Relaxed point defects in Fe3Ga (Pm-3m)

Each is one defect in a periodic cell, named by the atoms that it adds and removes. Nearby atoms may have rearranged, and its site needn't be the most stable one. Unless it was free, the lattice is the bulk crystal's, which may come from another functional.

One Fe vacancy (Fe47Ga16, net moment 115.2 μB), relaxed in r2SCAN:
63
Lattice="-7.283 -7.283 0 0 7.283 7.283 -7.283 0 -7.283" pbc="T T T"
Ga -10.924 -3.647 -7.278
Fe -9.098 -1.816 -7.28
Fe -10.935 -5.462 -5.462
Fe -7.283 -1.807 -5.462
Fe -9.077 0.021 -5.462
Fe -5.489 0.021 -5.462
Ga -7.283 0.015 -3.656
Fe -9.077 1.821 -3.662
Fe -5.489 1.821 -3.662
Ga -10.924 -7.278 -3.647
Ga -10.924 -3.647 -3.647
Ga -7.283 -3.641 -3.641
Fe -9.098 -1.816 -3.645
Fe -5.468 -1.816 -3.645
Fe -9.098 -7.28 -1.816
Fe -7.283 -5.462 -1.807
Fe -9.098 -3.645 -1.816
Fe -5.468 -3.645 -1.816
Fe -10.925 -1.821 -1.821
Fe -7.283 -1.821 -1.821
Fe -3.642 -1.821 -1.821
Fe -9.098 0.003 -1.826
Fe -5.468 0.003 -1.826
Fe -7.283 1.821 -1.835
Fe -3.642 1.821 -1.821
Fe -9.098 3.638 -1.826
Fe -5.468 3.638 -1.826
Fe -9.077 -5.462 0.021
Fe -5.489 -5.462 0.021
Ga -7.283 -3.656 0.015
Fe -9.098 -1.826 0.003
Fe -5.468 -1.826 0.003
Ga -10.924 0.005 0.005
Ga -7.283 0 0
Ga -3.642 0.005 0.005
Ga 0 0.015 0.015
Fe -9.1 1.821 0
Fe -5.466 1.821 0
Ga -7.283 3.642 0
Ga -3.642 3.636 0.005
Fe -5.468 5.467 0.003
Fe -9.077 -3.662 1.821
Fe -5.489 -3.662 1.821
Fe -7.283 -1.835 1.821
Fe -3.642 -1.821 1.821
Fe -9.1 0 1.821
Fe -5.466 0 1.821
Fe -7.283 1.821 1.821
Fe -3.631 1.821 1.821
Fe -9.1 3.642 1.821
Fe -5.466 3.642 1.821
Fe -3.642 5.462 1.821
Fe -9.098 -1.826 3.638
Fe -5.468 -1.826 3.638
Ga -7.283 0 3.642
Ga -3.642 0.005 3.636
Fe -9.1 1.821 3.642
Fe -5.466 1.821 3.642
Ga -3.642 3.636 3.636
Ga 0 3.627 3.627
Fe -5.468 0.003 5.467
Fe -3.642 1.821 5.462
Fe 0 5.462 5.462
